Relaxed structures: amorphous Al54Hf32Ta14 oxide

A learned potential made each cell by melting and quenching, and DFT then relaxed it at 0 K.

A cell of the glass, with its volume free (Al19Hf11O63Ta5), relaxed in r2SCAN+rVV10:
98
Lattice="10.4473 0 0 0 10.4473 0 0 0 10.4473" pbc="T T T"
O 1.599 8.086 0.105
O 9.147 9.29 0.149
O 4.636 9.806 0.188
O 1.245 0.442 0.388
Al 5.621 5.849 0.441
Hf 1.925 2.449 0.486
Al 8.627 4.572 0.529
O 8.109 2.934 0.688
O 10.353 4.829 0.673
Al 2.135 6.165 0.746
O 3.851 6.638 0.73
O 7.42 5.739 0.946
O 6.026 7.622 1.024
Al 4.436 8.268 1.176
Al 1.647 9.418 1.203
O 3.573 1.854 1.31
O 2.359 4.369 1.349
Al 4.864 0.719 1.415
O 6.508 1.302 1.483
O 5.103 4.477 1.504
Al 9.15 9.419 1.945
O 3.098 8.946 2.042
O 0.74 2.533 2.267
O 1.24 6.345 2.294
O 9.281 0.736 2.453
Ta 0.466 4.48 2.479
Hf 7.369 7.165 2.513
O 9.325 7.505 2.451
O 8.871 4.167 2.607
O 0.489 9.343 2.565
Hf 7.947 2.235 2.689
O 7.585 9.189 2.768
O 5.037 10.163 2.831
Ta 3.905 4.067 2.9
Al 0.502 7.63 3.275
O 2.46 0.43 3.571
Hf 0.494 0.939 3.75
O 4.547 2.55 3.762
O 2.049 4.066 3.819
O 5.544 8.004 3.899
O 2.353 7.837 3.993
Ta 3.551 9.46 3.984
Al 6.427 9.755 4
O 4.56 5.317 4.101
O 7.303 6.133 4.244
O 7.146 1.013 4.251
O 7.112 3.447 4.258
O 10.205 5.045 4.269
Al 8.383 4.691 4.374
O 9.584 2.353 4.602
Al 5.488 6.575 4.958
O 0.127 7.596 5.032
O 5.049 10.225 5.242
O 9.975 10.201 5.205
Hf 5.782 2.384 5.35
O 1.499 1.896 5.502
Hf 0.844 3.839 5.498
O 7.463 9.311 5.775
O 2.571 9.502 5.769
Hf 8.63 1.053 5.921
Ta 2.065 7.386 5.863
O 1.799 5.569 5.975
O 3.981 7.213 6.077
O 8.668 4.526 6.211
Hf 9.262 8.422 6.337
O 4.097 2.352 6.66
O 6.13 6.42 6.657
Hf 2.716 0.768 6.759
O 6.763 1.203 6.78
Al 6.001 10.052 6.806
O 6.241 3.832 6.896
O 8.546 6.926 7.446
O 9.483 1.876 7.515
Ta 7.558 5.298 7.49
O 1.154 7.923 7.487
O 0.709 4.008 7.566
O 3.652 5.074 7.689
Al 4.677 6.494 7.722
O 4.402 10.376 7.702
O 9.246 9.613 7.935
O 1.462 0.4 8.161
Hf 4.759 3.406 8.262
Al 9.814 3.315 8.44
Al 2.129 4.598 8.384
O 6.45 9.105 8.437
O 3.837 7.818 8.691
O 8.537 4.447 9.007
Al 2.026 7.606 8.958
Al 4.76 9.315 8.988
O 5.767 5.546 9.056
O 2.828 3.179 9.205
Al 7.988 9.49 9.241
Hf 10.269 0.539 9.268
O 1.8 5.917 9.437
O 8.068 0.775 9.479
O 5.615 2.276 9.545
O 0.125 2.465 9.773
Al 7.053 1.852 10.334

A cell of the glass, with its volume free (Al19Hf11O63Ta5), relaxed in r2SCAN+rVV10:
98
Lattice="10.7516 0 0 0 10.7516 0 0 0 10.7516" pbc="T T T"
O 5.399 1.938 0.096
Hf 7.316 2.802 0.125
O 3.739 0.011 0.239
O 10.346 1.841 0.35
O 6.113 6.927 0.724
O 0.02 7.284 0.684
O 6.605 10.172 0.9
Hf 5.033 5.316 0.982
Hf 3.627 1.872 1.113
Al 0.164 5.605 1.199
O 1.708 2.267 1.435
Ta 0.654 8.903 1.394
O 2.319 8.151 1.568
O 7.845 1.709 1.651
O 6.734 4.239 1.679
O 9.267 5.259 1.661
O 8.208 8.484 1.732
O 9.95 10.455 1.736
Al 0.347 1.161 1.952
O 4.215 3.631 2.207
Hf 8.011 10.61 2.221
O 1.652 10.562 2.258
O 1.219 4.986 2.394
O 4.169 6.116 2.606
O 4.261 1.036 2.829
Ta 8.07 4.727 2.942
Al 3.359 7.644 2.908
Al 3.185 10.441 3.225
Al 8.898 8.11 3.304
O 10.681 8.269 3.308
O 4.12 9.048 3.427
Hf 2.712 4.865 3.538
O 0.082 1.665 3.637
O 8.896 3.263 3.565
Al 4.445 2.584 3.704
O 8.478 6.513 3.89
O 2.705 2.777 4.028
O 2.246 6.861 4.04
O 8.22 9.628 4.088
O 6.049 2.279 4.376
Al 1.55 1.655 4.616
O 2.475 0.205 4.766
Al 0.846 7.651 4.785
O 7.247 4.758 4.905
Al 9.833 2.509 4.952
O 4.467 4.157 5.053
O 2.019 4.716 5.498
Al 8.757 5.744 5.531
O 8.778 1.23 5.691
O 10.454 6.571 5.66
Ta 6.151 3.455 5.817
O 9.741 4.196 5.766
Al 8.407 10.183 5.777
O 0.636 2.169 6.005
O 1.523 8.618 5.995
Al 2.608 9.907 6.187
O 4.287 9.748 6.533
Al 3.414 4.351 6.578
O 9.242 8.944 6.652
Hf 0.548 5.059 6.752
O 5.695 1.867 7.005
O 7.996 6.333 7.013
O 7.124 10.541 6.987
Al 5.387 0.073 7.203
O 7.541 3.554 7.272
O 5.092 4.317 7.412
O 1.987 0.226 7.486
O 2.971 2.85 7.476
Al 1.312 1.974 7.646
Hf 8.036 1.552 7.677
O 2.628 5.63 7.682
O 0.337 3.552 8.183
Hf 9.123 7.715 8.158
O 9.765 0.971 8.367
O 10.379 6.076 8.405
O 5.329 6.67 8.351
Hf 6.894 5.288 8.456
O 4.552 0.604 8.766
Hf 4.566 2.742 8.836
Ta 3.586 6.764 8.858
O 2.848 8.468 8.966
Al 10.103 4.54 9.288
Hf 2.612 10.382 9.334
O 1.384 1.47 9.426
O 7.184 1.309 9.466
O 7.743 6.798 9.486
O 8.447 4.079 9.644
O 5.928 9.217 9.589
O 8.78 8.998 9.704
Al 10.535 0.603 9.865
O 5.812 4.193 9.914
O 3.113 3.1 10.201
Al 5.577 0.11 10.31
O 0.79 9.922 10.372
O 3.542 5.934 10.497
Al 1.235 2.878 10.598
O 0.472 4.487 10.618
Ta 7.201 8.36 10.695

A cell of the glass, with its volume free (Al19Hf12O65Ta5), relaxed in r2SCAN+rVV10:
101
Lattice="10.5025 0 0 0 10.5025 0 0 0 10.5025" pbc="T T T"
O 10.429 2.096 0.181
Hf 0.073 4.357 0.175
Ta 3.377 3.005 0.529
O 7.818 8.025 0.484
O 4.79 1.801 0.559
O 10.305 9.716 0.639
O 7.385 2.565 0.818
Al 1.348 0.868 0.991
O 8.793 4.964 0.965
O 6.321 5.334 0.962
O 7.199 10.401 0.958
Hf 8.87 1.259 1.303
O 3.97 6.79 1.408
O 1.966 2.437 1.701
Al 2.839 8.311 1.66
O 3.877 4.154 1.868
O 2.03 9.969 2.08
Hf 7.52 4.093 2.232
O 0.815 4.658 2.16
Hf 7.496 8.87 2.344
O 0.205 0.911 2.387
O 1.25 7.654 2.362
O 9.257 2.949 2.503
Al 4.178 5.602 2.734
Ta 0.065 9.366 2.698
O 9.218 8.028 2.907
O 8.701 10.456 2.999
Al 1.178 6.067 3.13
O 6.229 7.54 3.179
O 3.812 8.806 3.185
Hf 0.647 2.738 3.275
O 6.847 2.493 3.629
O 5.534 4.895 3.728
O 8.093 5.395 3.753
O 2.652 1.532 3.946
O 2.855 5.942 3.856
O 6.457 9.885 3.917
Al 6.56 6.245 4.298
Al 5.189 8.657 4.286
Hf 2.653 10.097 4.349
O 0.62 9.733 4.46
Hf 7.609 0.84 4.641
O 0.25 5.911 4.585
Al 5.896 3.471 4.725
O 9.956 1.784 4.761
O 1.514 3.525 5.018
Al 9.053 6.025 5.274
O 4.947 7.052 5.251
Al 2.836 2.423 5.507
Al 3.195 6.693 5.459
O 2.24 8.154 5.527
O 4.386 9.786 5.538
O 4.594 2.721 5.6
O 7.384 6.426 5.811
Al 0.771 4.828 5.896
O 8.765 10.253 5.887
O 6.959 3.558 6.129
O 1.981 0.87 6.186
O 9.658 7.543 6.182
O 6.41 0.79 6.313
Ta 10.343 0.893 6.395
O 9.6 4.686 6.423
Al 0.793 8.203 6.5
O 2.209 5.632 6.648
Al 5.863 2.377 7.024
O 6.846 8.668 6.972
Al 8.695 8.836 6.981
O 9.048 2.061 7.232
O 4.764 5.114 7.246
O 0.105 9.644 7.237
O 2.771 3.069 7.37
Hf 6.112 6.652 7.391
Ta 5.254 9.864 7.357
Al 8.289 3.882 7.526
O 4.543 7.986 7.665
O 4.748 1.35 8.057
O 1.413 7.747 8.12
Hf 2.613 1.155 8.221
O 0.617 1.397 8.219
O 7.669 5.505 8.243
O 3.36 9.826 8.226
Ta 3.219 4.765 8.256
O 6.852 2.821 8.476
Al 3.071 8.103 8.776
O 8.877 8.61 8.781
Al 9.663 1.991 9.001
O 9.462 3.765 9.049
O 6.258 10.047 9.091
O 3.371 6.39 9.299
O 5.966 6.833 9.471
O 8.491 0.784 9.659
O 4.453 4.202 9.745
Hf 0.27 8.199 9.722
O 1.965 4.036 9.814
Hf 6.363 1.514 9.892
Al 7.784 9.521 9.907
O 10.263 6.359 10.079
O 2.471 1.202 10.172
Hf 7.807 6.16 10.17
O 2.288 8.482 10.407
Al 4.817 5.937 10.496

A cell of the glass, with its volume free (Al19Hf11O63Ta5), relaxed in r2SCAN+rVV10:
98
Lattice="10.3394 0 0 0 10.3394 0 0 0 10.3394" pbc="T T T"
Al 5.348 9.874 0.194
Al 5.16 4.041 0.352
Al 8.196 4.337 0.388
O 4.219 5.813 0.413
O 9.472 0.223 0.514
O 6.633 5.18 0.532
O 8.774 2.617 0.68
O 6.195 2.573 0.797
Al 0.125 5.551 0.835
O 0.85 7.153 0.829
O 3.642 3.224 0.979
O 6.121 8.44 1.141
O 1.304 4.363 1.157
Hf 2.647 0.756 1.316
Ta 0.289 8.99 1.411
Hf 2.982 7.118 1.5
O 8.722 8.497 1.526
O 4.839 0.359 1.816
O 9 5.237 1.764
Al 9.362 1.447 1.942
O 2.902 9.123 1.922
Al 6.221 1.446 2.201
O 0.705 0.357 2.349
O 7.819 0.735 2.584
Al 7.349 8.361 2.736
O 2.49 2.006 2.949
O 2.327 5.831 2.864
O 4.429 7.446 2.927
Hf 3.179 3.912 3.078
O 5.082 4.773 3.07
O 0.628 8.205 3.076
Al 4.429 9.284 3.133
O 9.907 2.325 3.386
Al 8.38 5.481 3.384
O 7.095 6.702 3.359
O 6.158 9.337 3.611
O 6.006 1.83 3.938
O 7.758 3.924 3.973
Al 5.454 6.358 4.04
Al 1.133 5.798 4.176
O 9.765 6.152 4.231
O 8.515 8.948 4.207
Al 5.907 3.668 4.335
Al 7.284 0.166 4.383
Hf 1.167 1.467 4.433
O 3.711 10.271 4.404
O 1.79 4.239 4.623
O 4.172 3.175 4.721
Ta 10.233 8.379 4.843
Al 8.937 2.842 4.855
O 1.681 7.195 5.092
O 0.596 10.034 5.14
O 8.301 1.251 5.334
O 4.773 7.427 5.407
O 5.941 5.093 5.477
Hf 4.418 1.301 5.64
O 0.171 2.732 5.699
Al 3.147 6.965 5.926
O 6.25 0.084 6.064
O 2.482 1.875 6.084
O 8.158 3.42 6.578
Hf 1.787 3.684 6.683
O 3.145 5.352 6.665
O 10.082 7.784 6.669
Al 7.376 1.513 6.827
O 5.854 2.509 6.819
O 7.349 8.321 6.905
O 0.28 5.069 6.991
Hf 5.362 8.676 6.979
O 4.04 10.232 7.3
Hf 6.307 4.497 7.396
O 3.271 7.841 7.426
O 8.059 5.743 7.626
Ta 9.38 4.104 7.944
Ta 8.666 7.567 7.855
O 1.42 10.187 7.861
O 5.48 6.459 8.118
O 0.261 2.674 8.234
O 8.306 1.243 8.348
Hf 3.519 5.869 8.625
Ta 2.879 9.377 8.693
O 2.278 4.258 8.799
O 4.9 4.192 8.893
O 9.374 9.155 8.881
Hf 0.087 0.74 9.028
O 7.566 3.612 9.062
O 5.301 8.77 9.072
O 9.582 5.06 9.698
O 7.816 7.555 9.667
O 2.968 7.623 9.753
O 3.791 0.249 9.935
Al 7.496 1.944 9.867
Hf 5.993 6.951 10.121
O 6.931 0.252 10.242
O 1.486 1.792 10.313
Al 2.122 3.424 10.332
Al 8.195 9.296 10.273
O 1.429 9.675 10.279

A cell of the glass, with its volume free (Al19Hf11O63Ta5), relaxed in r2SCAN+rVV10:
98
Lattice="10.6392 0 0 0 10.6392 0 0 0 10.6392" pbc="T T T"
O 4.832 3.946 0.005
Al 1.646 8.791 0.023
O 1.982 4.791 0.202
Ta 6.698 3.856 0.413
O 8.778 3.207 0.598
O 6.658 5.834 0.639
O 4.285 0.724 0.808
O 1.935 10.331 0.818
Al 0.719 5.801 0.874
O 1.105 2.222 1.071
O 1.502 7.414 1.127
O 6.329 10.013 1.236
O 6.372 2.138 1.328
O 8.197 7.17 1.704
Hf 9.75 1.922 1.845
Hf 8.169 9.254 1.891
Al 1.805 0.923 2.057
O 3.971 8.467 2.078
O 8.279 0.727 2.409
O 6.896 4.205 2.392
O 0.279 5.036 2.422
Al 7.159 5.959 2.499
Al 2.555 7.647 2.577
O 9.983 9.084 2.576
Hf 4.684 10.237 2.562
O 0.407 0.818 3.152
O 3.102 0.837 3.183
O 2.628 6.017 3.219
O 9.122 3.18 3.264
Hf 7.064 2.359 3.424
O 3.019 3.599 3.527
O 5.801 6.445 3.469
O 5.481 1.204 3.635
Al 1.599 4.619 3.581
O 7.203 8.648 3.587
Al 9.706 4.746 3.746
O 1.875 8.68 3.848
O 8.448 5.954 3.92
Al 3.98 2.161 4.076
Hf 4.286 5.296 4.221
Hf 0.24 9.705 4.199
Al 5.66 7.955 4.526
O 4.695 9.46 4.541
O 5.372 3.52 4.585
Al 8.212 7.582 4.615
O 0.396 4.586 4.933
O 4.093 7.171 5.036
O 7.994 1.757 5.074
O 9.662 8.322 5.211
Hf 3.039 8.839 5.702
O 3.506 2.046 5.773
O 6.933 7.577 5.851
O 1.396 10.239 5.898
O 3.49 4.943 6.047
O 1.173 7.203 6.249
O 0.831 2.422 6.582
Hf 4.899 3.399 6.722
Al 10.153 7.465 6.734
Hf 7.888 1.413 6.919
Al 2.47 6.172 6.87
O 7.087 10.143 6.873
O 3.76 10.287 6.939
Hf 2.227 1.112 6.96
O 9.419 5.827 7.026
O 5.884 1.679 7.119
O 6.315 4.689 7.069
Hf 0.121 4.076 7.22
O 3.285 7.647 7.36
Al 7.207 8.391 7.454
Al 5.426 10.524 7.533
O 8.715 3.367 7.564
Al 7.805 5.246 7.736
O 9.109 8.555 7.749
O 9.566 0.616 7.792
O 1.714 5.105 8.07
O 5.619 8.764 8.228
O 3.649 3.273 8.31
O 7.455 6.912 8.571
Al 4.2 7.945 8.788
O 2.076 1.049 9.095
O 4.85 0.484 9.156
O 10.624 3.149 9.167
Ta 9.434 9.96 9.162
Al 8.836 3.159 9.429
O 4.133 6.275 9.358
O 7.936 4.754 9.515
O 0.426 9.06 9.47
O 7.539 10.592 9.517
O 7.054 2.427 9.599
Ta 3.349 4.635 9.603
O 3.207 8.976 9.805
Al 0.747 1.796 10.009
Al 3.298 0.119 10.104
Ta 8.228 6.705 10.386
Ta 6.173 0.808 10.523
O 9.979 0.769 10.497
O 9.983 6.105 10.481
O 8.575 8.634 10.503

A cell of the glass, with its volume free (Al19Hf12O65Ta5), relaxed in r2SCAN+rVV10:
101
Lattice="10.6183 0 0 0 10.6183 0 0 0 10.6183" pbc="T T T"
Al 9.086 6.361 0.032
Al 7.824 9.452 0.017
O 1.482 3.601 0.066
O 9.55 4.367 0.134
O 9.9 1.604 0.284
Al 6.501 6.943 0.442
O 2.964 1.224 0.53
O 7.501 5.58 0.728
Hf 3.373 3.117 0.791
Al 10.592 3.165 0.8
O 2.431 7.857 0.796
O 4.418 9.784 0.889
O 4.89 6.939 1.301
Al 0.755 7.399 1.308
O 6.767 8.556 1.334
O 8.774 10.157 1.388
Hf 2.394 9.98 1.474
O 9.7 6.775 1.699
O 5.094 2.923 1.945
Al 9.298 1.245 1.995
O 0.6 9.036 2.053
O 0.203 2.405 2.408
O 8.143 2.57 2.368
Ta 5.269 8.876 2.537
O 2.704 3.459 2.687
Al 9.636 9.337 2.735
O 1.244 6.356 2.856
O 3.361 8.906 3.089
O 2.198 0.538 3.207
Al 10.05 6.37 3.39
O 9.6 0.305 3.545
O 7.187 5.392 3.481
Ta 4.492 3.376 3.623
O 9.719 4.598 3.675
O 5.813 10.178 3.692
Ta 8.053 3.758 3.812
O 9.231 8.045 3.855
Hf 1.451 2.279 4.03
O 5.688 7.694 4.046
O 4.097 5.263 4.059
Al 2.321 5.697 4.115
Al 2.629 9.884 4.399
O 3.886 2.035 4.715
O 6.052 3.723 4.763
O 1.588 4.228 4.878
O 7.706 1.976 5.012
Hf 5.954 5.926 5.039
O 1.094 9.397 4.997
Al 9.018 0.756 5.127
O 10.384 2.31 5.22
O 10.441 6.379 5.172
O 2.496 6.833 5.45
Al 8.673 8.184 5.529
O 7.916 9.812 5.513
Hf 5.818 9.189 5.671
O 3.869 9.898 5.675
O 8.416 4.172 5.901
O 7.51 6.938 5.895
Hf 10.451 4.495 5.959
O 1.992 1.305 6.084
Hf 0.81 7.884 6.109
O 5.001 7.264 6.501
Ta 6.959 2.942 6.57
O 5.946 0.436 6.652
Hf 3.981 1.094 6.708
O 9.62 0.515 6.786
Al 0.437 1.582 6.928
Al 3.362 6.883 6.991
O 9.671 8.25 6.98
O 5.078 2.786 7.142
O 6.287 4.933 7.112
O 0.502 3.306 7.485
O 6.781 8.772 7.546
O 0.531 5.745 7.626
O 3.374 5.265 7.738
O 2.026 7.911 7.759
Hf 7.836 10.501 7.776
O 7.795 1.984 7.864
Hf 7.099 6.796 8.021
O 3.803 0.221 8.62
O 0.874 1.119 8.603
Hf 4.985 4.219 8.681
Hf 1.772 4.276 8.728
Al 0.863 7.038 8.812
O 8.411 5.554 8.904
O 3.213 2.773 8.985
O 4.226 8.248 9.341
O 9.045 10.071 9.348
O 5.656 6.234 9.396
Al 2.415 0.95 9.464
O 6.473 3.441 9.662
Al 4.854 9.866 9.734
O 6.55 10.299 9.662
Al 10.471 0.315 9.833
O 1.984 6.056 9.758
O 7.802 7.727 9.956
Al 7.864 4.322 10.152
O 10.523 7.391 10.188
O 1.377 10.188 10.341
Ta 3.699 6.82 10.426
O 3.978 4.783 10.468
